Relaxed point defects in In2MgO4 (P4122)

Each is one defect in a periodic cell, named by the atoms that it adds and removes. Nearby atoms may have rearranged, and its site needn't be the most stable one. Unless it was free, the lattice is the bulk crystal's, which may come from another functional.

Mg in place of one O atom (In32Mg17O63, charge +2), loosely relaxed in r2SCAN:
112
Lattice="-12.5564 0 0 0 -12.5564 0 -6.2782 -6.2782 8.8812" pbc="T T T"
O -1.62 -12.391 0.049
In -12.566 -10.912 0.019
Mg -3.138 -10.879 0.018
O -1.63 -6.152 0.031
In -6.282 -4.621 0.002
O -10.909 -12.428 0.078
O -7.935 -12.362 0.082
O -7.888 -6.149 0.074
O -7.944 -3.217 0.144
O -1.557 -3.249 0.13
O -7.927 -9.525 0.176
O -1.597 -9.499 0.156
In -10.929 -1.836 0.836
In -10.984 -7.878 1.071
In -4.626 -7.809 1.089
In -4.711 -1.581 1.12
O -3.049 -10.919 2.098
Mg -7.651 -9.25 2.149
O -12.697 -4.668 2.125
O -3.048 -4.688 2.075
O -9.365 -4.649 2.06
O -12.543 -14.061 2.233
In -1.708 -12.555 2.208
In -7.924 -12.539 2.227
O -12.624 -11.06 2.179
O -6.475 -10.916 2.187
Mg -1.6 -9.431 2.244
In -1.635 -6.291 2.215
In -7.937 -6.236 2.237
O -6.45 -4.647 2.173
Mg -1.642 -3.172 2.19
Mg -7.944 -3.145 2.211
O -6.497 -1.594 2.237
O -9.539 -13.97 2.338
O -12.679 -7.889 2.271
O -6.368 -7.777 2.283
O -3.03 -1.651 2.317
O -9.332 -8.006 2.381
O -3.023 -7.898 2.359
Mg -11.317 -12.498 2.583
In -10.079 -10.273 3.228
In -4.689 -10.982 3.331
In -11.001 -4.675 3.334
In -4.695 -4.727 3.31
O -7.957 -9.351 4.253
O -14.159 -9.314 4.308
O -14.169 -3.083 4.253
O -7.949 -3.039 4.273
Mg -3.151 -14.254 4.4
In -6.299 -14.231 4.422
O -14.176 -12.766 4.366
O -4.683 -12.757 4.425
O -7.909 -12.717 4.369
Mg -3.134 -7.931 4.432
O -14.16 -6.445 4.389
O -7.873 -6.408 4.401
O -4.69 -15.631 4.54
In -12.599 -14.258 4.526
Mg -9.457 -14.197 4.476
O -11.005 -12.726 4.479
O -4.687 -9.326 4.549
In -12.553 -7.905 4.457
In -6.271 -7.902 4.469
O -10.947 -6.378 4.514
O -4.666 -6.445 4.496
O -10.957 -15.612 4.599
Mg -9.398 -7.764 4.551
O -10.893 -9.181 4.676
In -14.054 -10.999 5.48
In -14.13 -4.712 5.516
In -7.842 -10.999 5.571
In -7.872 -4.656 5.569
O -15.774 -14.241 6.497
O -9.521 -14.146 6.536
Mg -17.205 -15.724 6.622
O -6.126 -14.198 6.593
In -17.151 -12.607 6.601
In -10.916 -12.508 6.626
O -6.095 -11.013 6.648
Mg -17.145 -9.503 6.576
O -15.805 -7.909 6.56
O -6.114 -7.919 6.647
O -12.399 -7.835 6.646
O -9.495 -7.829 6.582
O -15.797 -17.251 6.731
O -6.126 -17.257 6.726
O -12.427 -17.199 6.725
Mg -10.91 -15.668 6.692
O -12.409 -14.154 6.667
O -15.727 -11.018 6.712
O -12.392 -10.907 6.727
Mg -10.895 -9.374 6.703
In -17.203 -6.299 6.658
In -10.914 -6.234 6.694
O -9.506 -17.181 6.82
O -9.488 -10.905 6.79
In -7.868 -14.164 7.755
In -14.161 -14.143 7.774
In -14.134 -7.855 7.77
In -7.863 -7.859 7.808
O -17.197 -9.709 8.592
Mg -15.666 -17.186 8.706
O -17.181 -15.839 8.751
O -10.956 -15.767 8.778
O -17.205 -12.467 8.781
O -10.949 -12.369 8.815
Mg -15.662 -11 8.81
In -6.299 -11.02 8.821
O -10.943 -9.494 8.766
O -10.964 -18.655 8.876
In -12.547 -17.183 8.88
Mg -9.422 -10.906 8.879

Mg in place of one O atom (In32Mg17O63, charge +4), loosely relaxed in r2SCAN:
112
Lattice="-12.5564 0 0 0 -12.5564 0 -6.2782 -6.2782 8.8812" pbc="T T T"
Mg -3.092 -10.938 0.003
O -7.924 -6.139 0.01
O -1.575 -6.13 0.028
Mg -9.468 -4.519 0.01
O -7.912 -12.377 0.086
O -1.546 -12.414 0.058
O -7.88 -3.242 0.085
O -1.686 -3.18 0.144
O -7.892 -9.558 0.16
O -1.543 -9.543 0.157
O -10.823 -9.575 0.314
In -10.867 -7.538 0.864
In -4.612 -7.877 1.106
In -4.615 -1.643 1.094
In -10.97 -1.507 1.147
O -3.01 -10.963 2.097
O -9.336 -4.711 2.05
O -6.436 -4.699 2.136
O -3.026 -4.683 2.074
In -7.752 -12.702 2.194
In -1.631 -12.585 2.203
O -6.486 -10.966 2.163
O -12.554 -10.925 2.234
Mg -1.639 -9.437 2.197
Mg -7.693 -9.293 2.161
O -12.496 -7.96 2.228
O -6.369 -7.835 2.236
In -7.911 -6.283 2.199
In -1.592 -6.287 2.178
O -12.699 -4.681 2.158
Mg -7.898 -3.193 2.207
Mg -1.651 -3.147 2.231
O -6.354 -1.704 2.249
O -12.697 -14.153 2.314
O -9.275 -14.149 2.333
O -9.399 -8.063 2.284
O -2.962 -7.915 2.348
O -3.018 -14.167 2.395
Mg -11.08 -9.538 2.369
In -4.689 -10.981 3.303
In -10.962 -4.738 3.317
In -4.691 -4.723 3.279
O -7.89 -9.355 4.192
O -14.178 -15.592 4.323
O -7.845 -12.73 4.337
In -12.052 -11.22 4.273
O -14.005 -9.426 4.29
O -7.861 -3.089 4.282
Mg -9.372 -14.256 4.438
In -6.257 -14.257 4.437
Mg -3.153 -14.239 4.435
O -13.912 -12.513 4.416
O -10.955 -9.429 4.359
Mg -9.377 -7.946 4.428
In -6.257 -7.927 4.427
Mg -3.132 -7.902 4.407
O -14.14 -6.452 4.353
O -7.884 -6.465 4.351
O -4.644 -15.628 4.523
In -12.502 -14.339 4.478
O -4.64 -12.722 4.454
O -4.624 -9.331 4.541
In -12.54 -7.857 4.471
O -10.899 -6.48 4.479
O -4.655 -6.442 4.464
O -10.876 -15.692 4.587
O -10.897 -12.861 4.577
In -7.925 -10.976 5.486
In -14.093 -4.716 5.509
In -7.827 -4.724 5.536
In -14.391 -10.874 5.717
Mg -17.166 -15.705 6.528
O -9.426 -14.266 6.537
O -15.807 -14.131 6.548
O -12.407 -10.987 6.524
O -9.488 -7.959 6.481
O -15.745 -7.886 6.491
O -6.067 -14.206 6.646
In -4.73 -12.507 6.582
O -12.368 -7.921 6.614
O -6.126 -7.836 6.586
In -17.165 -6.275 6.625
O -12.38 -17.289 6.701
O -15.773 -17.18 6.712
O -6.068 -17.196 6.712
Mg -10.837 -15.771 6.665
O -12.366 -14.254 6.656
In -10.825 -12.697 6.745
O -6.201 -10.888 6.658
Mg -10.872 -9.43 6.697
Mg -17.262 -9.345 6.667
In -10.857 -6.315 6.667
O -9.443 -17.288 6.813
O -9.541 -10.984 6.766
O -15.96 -10.868 6.865
In -7.857 -7.851 7.744
In -14.121 -14.171 7.752
In -7.813 -14.174 7.795
In -14.122 -7.849 7.766
Mg -15.614 -17.198 8.658
O -17.269 -12.178 8.709
O -10.96 -9.555 8.725
O -10.922 -18.717 8.847
O -17.131 -18.615 8.835
O -10.896 -15.819 8.77
O -10.948 -12.413 8.845
In -6.343 -10.787 8.839
O -17.273 -9.394 8.753
In -18.797 -17.22 8.859
In -12.506 -17.211 8.858
In -12.564 -10.942 8.852
Mg -9.42 -10.92 8.879

Mg in place of one O atom (In32Mg17O63, charge +3, atomic moments summing to 0.7 μB), loosely relaxed in r2SCAN:
112
Lattice="-12.5564 0 0 0 -12.5564 0 -6.2782 -6.2782 8.8812" pbc="T T T"
O -4.664 -12.354 0.026
In -12.531 -10.908 0.002
In -6.254 -10.878 0.005
Mg -3.112 -10.868 0.036
O -1.64 -6.167 0.036
In -6.298 -4.629 0.015
Mg -3.15 -4.628 0.005
O -10.885 -12.431 0.076
O -7.923 -12.358 0.089
O -1.566 -12.376 0.087
O -7.907 -6.167 0.081
O -1.563 -3.247 0.132
O -7.932 -9.532 0.19
O -1.553 -9.498 0.186
O -7.97 -3.224 0.154
In -10.904 -1.862 0.756
In -11.025 -7.849 1.036
In -4.661 -7.793 1.104
In -4.666 -1.583 1.118
O -2.982 -10.915 2.123
O -12.695 -4.675 2.115
O -9.376 -4.676 2.062
O -3.05 -4.675 2.077
O -12.518 -14.073 2.211
In -7.814 -12.63 2.193
In -1.658 -12.562 2.222
O -12.39 -11.033 2.221
O -6.486 -10.935 2.194
Mg -7.72 -9.29 2.191
In -7.965 -6.275 2.238
In -1.644 -6.275 2.216
O -6.464 -4.694 2.18
Mg -7.927 -3.201 2.218
Mg -1.63 -3.176 2.189
O -6.452 -1.671 2.234
O -9.545 -13.926 2.303
Mg -1.635 -9.363 2.252
O -12.676 -7.888 2.303
O -6.416 -7.816 2.28
O -2.995 -1.639 2.317
O -9.427 -8.098 2.393
O -3.043 -7.876 2.362
Mg -11.205 -12.636 2.532
In -10.535 -10.22 3.206
In -4.669 -10.991 3.319
In -11.01 -4.658 3.338
In -4.699 -4.739 3.304
O -14.141 -3.062 4.249
O -7.898 -12.726 4.32
O -7.988 -9.359 4.251
O -14.149 -9.292 4.309
O -7.946 -3.046 4.266
In -6.281 -14.257 4.426
Mg -3.137 -14.254 4.392
O -4.674 -12.769 4.403
O -14.139 -12.741 4.358
O -10.952 -12.623 4.445
Mg -3.153 -7.924 4.43
O -14.196 -6.412 4.393
O -7.9 -6.433 4.396
O -4.67 -15.642 4.534
In -12.584 -14.231 4.526
Mg -9.422 -14.185 4.48
O -4.689 -9.334 4.53
In -6.293 -7.928 4.463
In -12.595 -7.825 4.511
O -4.695 -6.463 4.481
O -10.95 -6.352 4.536
O -10.94 -15.568 4.585
Mg -9.413 -7.795 4.573
O -10.957 -9.124 4.763
In -14.06 -10.974 5.492
In -7.88 -11.006 5.534
In -14.116 -4.679 5.519
In -7.869 -4.674 5.556
O -15.766 -14.239 6.486
O -9.513 -14.121 6.525
Mg -17.193 -15.728 6.609
O -6.125 -14.215 6.593
In -17.161 -12.609 6.579
In -10.911 -12.486 6.638
O -6.123 -11.029 6.619
Mg -17.162 -9.518 6.553
O -15.814 -7.919 6.563
O -6.115 -7.923 6.646
O -9.499 -7.812 6.617
In -17.204 -6.302 6.631
O -15.796 -17.255 6.71
O -6.121 -17.262 6.715
O -12.414 -17.168 6.733
Mg -10.893 -15.649 6.695
O -12.395 -14.131 6.659
O -15.737 -11.024 6.699
O -12.402 -10.9 6.741
O -12.405 -7.797 6.69
In -10.903 -6.208 6.716
O -9.482 -17.162 6.836
O -9.493 -10.891 6.799
Mg -10.907 -9.354 6.756
In -14.158 -14.15 7.771
In -7.868 -14.173 7.756
In -14.147 -7.863 7.779
In -7.853 -7.852 7.819
O -17.212 -9.747 8.559
Mg -15.64 -17.192 8.662
O -17.157 -15.844 8.759
O -10.931 -15.754 8.792
O -17.223 -12.463 8.752
O -10.961 -12.365 8.823
Mg -15.673 -11.02 8.801
In -6.326 -11.029 8.794
O -10.953 -9.505 8.788

Mg in place of one In atom (In31Mg17O64, charge -1), loosely relaxed in r2SCAN:
112
Lattice="-12.5564 0 0 0 -12.5564 0 -6.2782 -6.2782 8.8812" pbc="T T T"
O -7.892 -12.4 0.042
O -1.566 -12.368 0.021
Mg -9.481 -10.9 0.015
O -7.886 -6.122 0.041
O -1.61 -6.124 0.036
Mg -9.424 -4.626 0
O -7.901 -9.51 0.134
O -1.558 -9.544 0.119
O -7.893 -3.227 0.13
O -1.619 -3.224 0.127
In -10.988 -7.907 1.082
In -4.687 -7.867 1.108
In -4.685 -1.575 1.113
In -10.977 -1.542 1.085
O -12.7 -10.94 2.113
O -9.319 -10.938 2.098
O -3.048 -10.937 2.076
O -9.33 -4.66 2.083
O -3.059 -4.659 2.086
In -7.93 -12.554 2.216
In -1.603 -12.532 2.169
O -6.429 -10.95 2.172
Mg -7.933 -9.42 2.22
Mg -1.61 -9.432 2.173
In -7.937 -6.281 2.223
In -1.65 -6.277 2.215
O -12.72 -4.668 2.174
O -6.438 -4.675 2.172
Mg -7.933 -3.139 2.221
Mg -1.65 -3.133 2.217
O -3.036 -14.156 2.347
O -12.713 -7.864 2.27
O -9.337 -7.894 2.348
O -6.434 -7.884 2.261
O -12.708 -1.625 2.263
O -6.433 -1.608 2.263
O -9.332 -14.173 2.35
O -3.046 -7.896 2.351
In -11.011 -10.971 3.284
In -4.681 -10.973 3.318
In -10.977 -4.697 3.325
In -4.702 -4.698 3.339
O -14.173 -9.327 4.297
O -7.893 -9.327 4.302
O -14.177 -3.05 4.306
O -7.894 -3.057 4.306
In -12.558 -14.202 4.431
Mg -9.417 -14.209 4.44
In -6.28 -14.207 4.444
Mg -3.139 -14.2 4.434
O -14.16 -12.708 4.378
O -7.885 -12.714 4.391
In -12.557 -7.928 4.433
Mg -9.419 -7.931 4.437
In -6.279 -7.924 4.444
Mg -3.142 -7.922 4.443
O -14.167 -6.431 4.395
O -7.885 -6.429 4.398
O -10.951 -12.707 4.478
O -4.669 -12.71 4.482
O -10.95 -6.435 4.485
O -4.677 -6.431 4.499
O -10.945 -15.608 4.571
O -4.665 -15.608 4.579
O -10.943 -9.337 4.568
O -4.661 -9.33 4.569
In -14.136 -10.974 5.535
In -7.86 -10.974 5.548
In -14.157 -4.694 5.557
In -7.826 -4.692 5.588
O -15.792 -14.173 6.527
O -9.5 -14.172 6.529
O -15.802 -7.877 6.531
O -9.506 -7.895 6.527
O -12.405 -14.162 6.615
O -6.127 -14.144 6.607
O -12.405 -7.888 6.615
O -6.13 -7.904 6.612
O -12.408 -17.227 6.703
Mg -17.228 -15.71 6.702
Mg -10.904 -15.697 6.655
In -17.189 -12.556 6.662
In -10.9 -12.56 6.654
O -12.4 -10.953 6.703
O -6.12 -10.946 6.702
Mg -17.189 -9.41 6.66
Mg -10.904 -9.418 6.656
In -17.235 -6.256 6.706
In -10.908 -6.278 6.66
O -15.791 -17.217 6.799
O -9.518 -17.218 6.775
O -6.137 -17.22 6.761
O -15.78 -10.938 6.789
O -9.506 -10.939 6.792
In -7.85 -14.186 7.794
In -14.15 -14.146 7.769
In -14.152 -7.856 7.764
In -7.86 -7.822 7.789
O -10.937 -15.787 8.742
O -17.22 -9.5 8.75
O -10.944 -9.502 8.748
O -10.945 -18.677 8.832
O -17.28 -15.819 8.757
O -17.227 -12.403 8.84
O -10.951 -12.401 8.834
O -17.272 -18.644 8.852
In -12.558 -17.189 8.879
Mg -9.357 -17.18 8.86
Mg -6.28 -17.178 8.878
In -12.557 -10.908 8.879
Mg -9.415 -10.905 8.875
In -6.278 -10.906 8.879

In in place of one O atom (In33Mg16O63, charge +3), loosely relaxed in r2SCAN:
112
Lattice="-12.5564 0 0 0 -12.5564 0 -6.2782 -6.2782 8.8812" pbc="T T T"
O -7.854 -12.388 0.026
O -1.537 -12.403 0.027
O -10.818 -9.565 0.036
O -7.908 -6.119 0.014
O -1.634 -6.126 0.038
Mg -3.16 -4.624 0.002
In -0.06 -4.579 0.012
O -7.838 -9.557 0.128
O -1.538 -9.527 0.126
Mg -9.495 -4.584 0.065
O -7.904 -3.248 0.079
O -1.675 -3.195 0.148
In -4.606 -7.867 1.087
In -11 -7.755 1.07
In -4.68 -1.6 1.11
In -10.983 -1.518 1.136
O -6.398 -10.951 2.138
O -2.98 -10.945 2.082
Mg -7.605 -9.306 2.138
O -9.322 -4.681 2.083
O -3.061 -4.662 2.086
In -1.643 -12.587 2.164
In -7.904 -12.549 2.205
O -12.513 -10.946 2.181
Mg -1.605 -9.409 2.165
O -6.339 -7.805 2.242
In -7.906 -6.265 2.2
In -1.659 -6.269 2.205
O -12.737 -4.664 2.2
O -6.442 -4.654 2.152
Mg -7.918 -3.13 2.2
Mg -1.674 -3.132 2.231
O -6.432 -1.586 2.235
O -12.723 -14.147 2.298
O -9.311 -14.142 2.338
O -9.306 -8.036 2.284
O -12.704 -7.882 2.257
O -3.054 -14.146 2.387
In -10.194 -10.411 2.417
O -2.999 -7.935 2.371
In -4.653 -10.991 3.31
In -10.97 -4.695 3.309
In -4.712 -4.705 3.314
O -7.85 -9.347 4.203
O -14.193 -15.571 4.315
In -12.218 -11.101 4.279
O -13.965 -9.501 4.315
O -7.88 -3.049 4.277
Mg -9.4 -14.21 4.429
In -6.278 -14.206 4.411
Mg -3.173 -14.22 4.443
O -7.874 -12.705 4.369
O -13.981 -12.505 4.411
O -10.914 -9.425 4.36
Mg -15.68 -7.926 4.426
In -12.506 -7.858 4.409
Mg -9.349 -7.925 4.409
In -6.23 -7.923 4.431
O -14.147 -6.473 4.384
O -10.876 -6.464 4.439
O -7.854 -6.453 4.355
O -4.675 -15.601 4.535
In -12.531 -14.294 4.465
O -10.977 -12.748 4.548
O -4.641 -12.699 4.509
O -4.638 -6.447 4.465
O -10.903 -15.638 4.574
O -4.606 -9.357 4.58
In -7.917 -10.961 5.516
In -14.075 -4.705 5.483
In -7.818 -4.692 5.51
In -14.465 -10.913 5.783
O -9.469 -14.215 6.519
O -15.797 -14.124 6.53
O -12.452 -10.963 6.549
O -15.744 -7.937 6.504
O -9.469 -7.945 6.463
Mg -17.168 -15.701 6.583
Mg -10.853 -15.74 6.648
O -12.389 -14.216 6.641
O -6.114 -14.221 6.624
O -12.347 -7.914 6.565
O -6.115 -7.861 6.595
In -17.148 -6.292 6.618
In -10.837 -6.298 6.632
O -15.76 -17.2 6.668
O -6.066 -17.226 6.679
In -10.863 -12.646 6.726
In -4.758 -12.569 6.682
O -6.213 -10.926 6.715
Mg -17.28 -9.379 6.704
Mg -10.866 -9.401 6.699
O -12.356 -4.717 6.67
O -9.442 -17.254 6.781
O -9.555 -10.952 6.777
O -16.012 -10.92 6.943
In -14.092 -7.86 7.749
In -14.142 -14.158 7.767
In -7.85 -14.149 7.774
In -7.851 -7.863 7.751
Mg -15.554 -17.219 8.61
O -10.878 -15.802 8.741
O -10.976 -9.516 8.734
O -10.879 -18.711 8.81
O -17.121 -18.638 8.807
In -18.785 -17.205 8.826
In -12.467 -17.229 8.842
O -10.962 -12.393 8.839
O -17.293 -12.343 8.846
O -17.292 -9.446 8.793
Mg -9.355 -17.199 8.857
In -12.569 -10.92 8.871

In in place of one O atom (In33Mg16O63, charge +5), loosely relaxed in r2SCAN:
112
Lattice="-12.5564 0 0 0 -12.5564 0 -6.2782 -6.2782 8.8812" pbc="T T T"
Mg -3.095 -10.941 0.004
O -7.933 -6.14 0.019
O -1.567 -6.142 0.044
Mg -3.152 -4.645 0.007
Mg -9.481 -4.495 0.02
O -7.896 -12.383 0.075
O -1.557 -12.427 0.058
O -7.887 -3.241 0.089
O -7.894 -9.567 0.166
O -10.816 -9.542 0.223
O -1.525 -9.548 0.158
O -1.702 -3.178 0.156
In -10.91 -7.47 0.857
In -4.595 -7.874 1.103
In -4.634 -1.646 1.097
In -10.982 -1.484 1.153
O -2.987 -10.969 2.098
O -9.341 -4.72 2.054
O -6.432 -4.672 2.138
O -3.036 -4.684 2.08
In -7.755 -12.691 2.191
In -1.663 -12.626 2.195
O -12.517 -10.999 2.219
O -6.463 -10.969 2.155
Mg -1.636 -9.446 2.19
Mg -7.624 -9.296 2.15
O -12.46 -8.014 2.243
O -6.353 -7.816 2.236
In -7.876 -6.253 2.196
In -1.617 -6.274 2.185
O -12.698 -4.704 2.164
Mg -7.907 -3.176 2.205
Mg -1.664 -3.153 2.24
O -6.368 -1.695 2.249
O -12.712 -14.159 2.317
O -9.287 -14.13 2.329
O -9.391 -8.07 2.258
O -3.043 -14.187 2.402
In -10.885 -9.671 2.359
O -2.943 -7.93 2.355
In -4.675 -10.983 3.3
In -10.961 -4.733 3.326
In -4.696 -4.703 3.289
O -7.901 -9.347 4.171
O -14.184 -15.597 4.321
O -7.856 -12.715 4.331
In -12.145 -11.234 4.333
O -13.915 -9.504 4.284
O -7.875 -6.456 4.339
O -7.874 -3.073 4.274
Mg -9.384 -14.238 4.433
In -6.266 -14.247 4.435
Mg -3.155 -14.229 4.446
O -13.964 -12.533 4.425
O -10.917 -9.466 4.43
In -6.246 -7.923 4.423
Mg -3.144 -7.889 4.404
O -14.135 -6.469 4.351
O -4.651 -15.611 4.527
In -12.509 -14.347 4.482
O -4.646 -12.715 4.454
O -4.615 -9.329 4.536
In -12.539 -7.854 4.491
Mg -9.335 -7.901 4.472
O -10.889 -6.497 4.473
O -4.651 -6.438 4.452
O -10.877 -15.686 4.588
O -10.925 -12.841 4.578
In -7.942 -10.967 5.483
In -14.08 -4.719 5.498
In -7.834 -4.706 5.519
In -14.437 -10.892 5.748
Mg -17.164 -15.694 6.522
O -9.432 -14.262 6.534
O -12.437 -10.996 6.546
O -9.483 -7.96 6.491
O -15.738 -7.888 6.48
O -6.074 -14.203 6.649
O -15.816 -14.113 6.557
In -4.757 -12.495 6.573
O -12.357 -7.931 6.617
O -6.127 -7.821 6.579
In -17.155 -6.271 6.607
O -15.77 -17.179 6.683
O -6.065 -17.195 6.683
Mg -10.835 -15.768 6.664
O -12.372 -14.256 6.659
O -6.222 -10.869 6.656
Mg -10.863 -9.43 6.732
Mg -4.72 -9.332 6.671
In -10.849 -6.315 6.674
O -12.372 -4.739 6.695
O -9.437 -17.287 6.812
In -10.83 -12.699 6.752
O -9.546 -10.986 6.779
O -15.997 -10.853 6.884
In -7.85 -7.864 7.747
In -14.127 -14.17 7.756
In -7.822 -14.173 7.79
In -14.12 -7.856 7.764
Mg -15.574 -17.221 8.608
O -17.283 -12.137 8.694
O -10.967 -9.558 8.736
O -10.914 -18.719 8.849
O -17.126 -18.585 8.835
In -6.272 -17.251 8.799
O -10.887 -15.819 8.773
In -6.359 -10.766 8.84
O -17.291 -9.368 8.758
In -12.494 -17.216 8.851
O -10.949 -12.412 8.852
In -12.57 -10.942 8.856

In in place of one O atom (In33Mg16O63, charge +4, atomic moments summing to 0.7 μB), loosely relaxed in r2SCAN:
112
Lattice="-12.5564 0 0 0 -12.5564 0 -6.2782 -6.2782 8.8812" pbc="T T T"
O -7.859 -12.392 0.045
O -1.538 -12.407 0.038
O -7.916 -6.13 0.018
O -1.618 -6.127 0.037
Mg -3.158 -4.632 0.002
O -7.855 -9.571 0.146
O -1.533 -9.53 0.135
Mg -9.495 -4.563 0.055
O -7.902 -3.251 0.083
O -10.803 -9.574 0.194
O -1.687 -3.188 0.15
In -4.601 -7.864 1.089
In -11.028 -7.642 1.05
In -4.648 -1.622 1.103
In -10.982 -1.51 1.139
O -6.414 -10.971 2.142
O -2.972 -10.949 2.089
Mg -7.585 -9.309 2.141
O -9.331 -4.699 2.079
O -6.446 -4.667 2.149
O -3.058 -4.664 2.082
In -7.811 -12.629 2.192
In -1.642 -12.597 2.174
O -12.485 -10.941 2.192
Mg -1.612 -9.406 2.174
O -6.344 -7.806 2.241
In -7.899 -6.265 2.199
In -1.659 -6.265 2.204
O -12.73 -4.669 2.19
Mg -7.913 -3.154 2.205
Mg -1.669 -3.137 2.234
O -6.394 -1.643 2.239
O -12.714 -14.143 2.304
O -9.296 -14.125 2.331
In -10.377 -10.153 2.336
O -9.348 -8.07 2.276
O -12.691 -7.885 2.262
O -3.043 -14.152 2.392
O -2.995 -7.932 2.373
In -4.649 -10.992 3.313
In -10.975 -4.697 3.317
In -4.712 -4.71 3.299
O -7.875 -9.358 4.178
O -14.188 -15.573 4.317
O -7.864 -12.703 4.342
In -12.2 -11.132 4.299
O -13.949 -9.507 4.311
O -10.915 -9.427 4.338
O -7.865 -6.459 4.348
O -7.879 -3.054 4.278
Mg -9.397 -14.209 4.428
In -6.271 -14.225 4.421
Mg -3.167 -14.223 4.439
O -13.973 -12.51 4.414
In -12.522 -7.853 4.423
Mg -9.352 -7.917 4.428
In -6.239 -7.923 4.431
Mg -3.137 -7.914 4.423
O -14.154 -6.469 4.383
O -10.884 -6.471 4.444
O -4.666 -15.607 4.518
In -12.525 -14.304 4.471
O -4.644 -12.708 4.497
O -4.651 -6.442 4.465
O -10.894 -15.643 4.577
O -10.96 -12.764 4.553
O -4.617 -9.35 4.569
In -7.924 -10.964 5.507
In -14.076 -4.704 5.481
In -7.823 -4.698 5.51
In -14.457 -10.91 5.781
Mg -17.165 -15.707 6.529
O -9.457 -14.223 6.519
O -15.807 -14.133 6.541
O -12.445 -10.968 6.549
O -9.476 -7.951 6.468
O -15.746 -7.925 6.503
O -12.386 -14.225 6.648
O -6.097 -14.227 6.64
O -12.348 -7.923 6.572
O -6.124 -7.85 6.593
In -17.153 -6.291 6.616
In -10.842 -6.301 6.639
O -15.768 -17.191 6.668
O -6.061 -17.214 6.686
Mg -10.845 -15.746 6.65
In -10.855 -12.658 6.734
In -4.754 -12.553 6.656
O -6.216 -10.916 6.698
Mg -17.282 -9.37 6.695
Mg -10.867 -9.409 6.716
O -12.362 -4.722 6.676
O -9.439 -17.265 6.789
O -9.554 -10.959 6.771
O -16.01 -10.905 6.928
In -14.095 -7.869 7.749
In -14.141 -14.165 7.766
In -7.847 -14.152 7.779
In -7.856 -7.862 7.751
Mg -15.543 -17.235 8.592
O -10.974 -9.532 8.733
O -10.885 -18.718 8.819
O -17.111 -18.612 8.826
In -12.464 -17.227 8.839
In -6.244 -17.214 8.819
O -10.88 -15.805 8.751
O -10.959 -12.397 8.841
O -17.292 -12.287 8.808
O -17.293 -9.424 8.783
Mg -9.358 -17.204 8.865
In -12.568 -10.93 8.872
In -6.348 -10.828 8.877

In in place of one Mg atom (In33Mg15O64, charge +1), loosely relaxed in r2SCAN:
112
Lattice="-12.5564 0 0 0 -12.5564 0 -6.2782 -6.2782 8.8812" pbc="T T T"
O -1.623 -12.405 0.04
In -6.213 -10.908 0.021
O -7.889 -6.113 0.043
O -1.608 -6.118 0.041
In -6.274 -4.627 0.001
O -7.847 -12.418 0.056
O -7.84 -9.47 0.143
O -1.633 -9.494 0.132
O -7.897 -3.228 0.137
O -1.617 -3.227 0.136
In -10.988 -7.811 1.137
In -4.688 -7.849 1.115
In -10.978 -1.616 1.13
In -4.681 -1.59 1.112
O -9.311 -10.945 2.14
O -3.05 -10.941 2.084
O -9.335 -4.663 2.083
O -3.054 -4.66 2.083
In -1.655 -12.559 2.22
O -12.707 -10.951 2.154
O -6.43 -10.95 2.18
Mg -1.658 -9.414 2.219
In -7.929 -6.277 2.217
In -1.658 -6.277 2.215
O -12.718 -4.673 2.174
O -6.443 -4.673 2.172
Mg -7.928 -3.145 2.219
Mg -1.654 -3.14 2.217
O -9.321 -14.157 2.349
In -7.883 -12.576 2.262
Mg -7.891 -9.403 2.259
O -12.724 -7.887 2.267
O -9.325 -7.911 2.344
O -6.435 -7.886 2.263
O -12.716 -1.606 2.265
O -6.424 -1.619 2.266
O -3.047 -14.174 2.36
O -3.05 -7.894 2.36
In -4.68 -10.976 3.344
In -10.978 -4.698 3.326
In -4.701 -4.695 3.316
In -11.011 -10.977 3.363
O -14.171 -9.331 4.305
O -7.896 -9.332 4.311
O -14.172 -3.046 4.303
O -7.898 -3.05 4.298
In -12.554 -14.205 4.438
Mg -9.417 -14.209 4.443
In -6.276 -14.215 4.442
Mg -3.139 -14.209 4.437
O -14.16 -12.714 4.398
O -7.877 -12.718 4.412
In -12.56 -7.926 4.441
Mg -9.418 -7.932 4.442
In -6.281 -7.938 4.436
Mg -3.14 -7.931 4.436
O -14.167 -6.44 4.395
O -7.889 -6.442 4.39
O -10.946 -12.72 4.485
O -4.668 -12.721 4.489
O -10.953 -6.436 4.482
O -4.68 -6.441 4.468
O -10.943 -15.611 4.572
O -4.663 -15.612 4.567
O -10.943 -9.326 4.575
O -4.659 -9.33 4.579
In -14.103 -4.697 5.515
In -7.877 -4.696 5.534
In -14.137 -10.974 5.551
In -7.856 -10.971 5.561
O -15.789 -14.188 6.536
O -9.509 -14.172 6.52
O -15.794 -7.877 6.532
O -9.511 -7.895 6.52
Mg -17.223 -15.68 6.617
O -12.391 -14.166 6.613
O -6.123 -14.165 6.616
O -12.398 -7.885 6.615
O -6.134 -7.897 6.613
In -17.232 -6.297 6.618
O -15.803 -17.222 6.738
O -12.408 -17.229 6.726
O -6.128 -17.227 6.7
Mg -10.9 -15.693 6.659
In -17.187 -12.554 6.661
In -10.901 -12.555 6.664
O -12.399 -10.951 6.705
O -6.116 -10.95 6.708
Mg -17.187 -9.422 6.66
Mg -10.904 -9.418 6.662
In -10.904 -6.282 6.659
O -9.507 -17.22 6.793
O -15.78 -10.942 6.794
O -9.504 -10.94 6.794
In -14.126 -14.091 7.742
In -14.136 -7.896 7.749
In -7.87 -14.129 7.765
In -7.875 -7.87 7.768
O -10.926 -15.77 8.747
O -17.274 -15.747 8.735
O -17.218 -9.504 8.743
O -10.942 -9.503 8.744
O -17.267 -18.695 8.823
O -10.934 -18.684 8.838
O -17.226 -12.39 8.833
O -10.95 -12.396 8.837
In -15.696 -17.179 8.88
Mg -9.418 -17.183 8.88
In -6.344 -17.185 8.859
Mg -15.697 -10.904 8.88
Mg -9.419 -10.904 8.88
In -6.283 -10.904 8.879
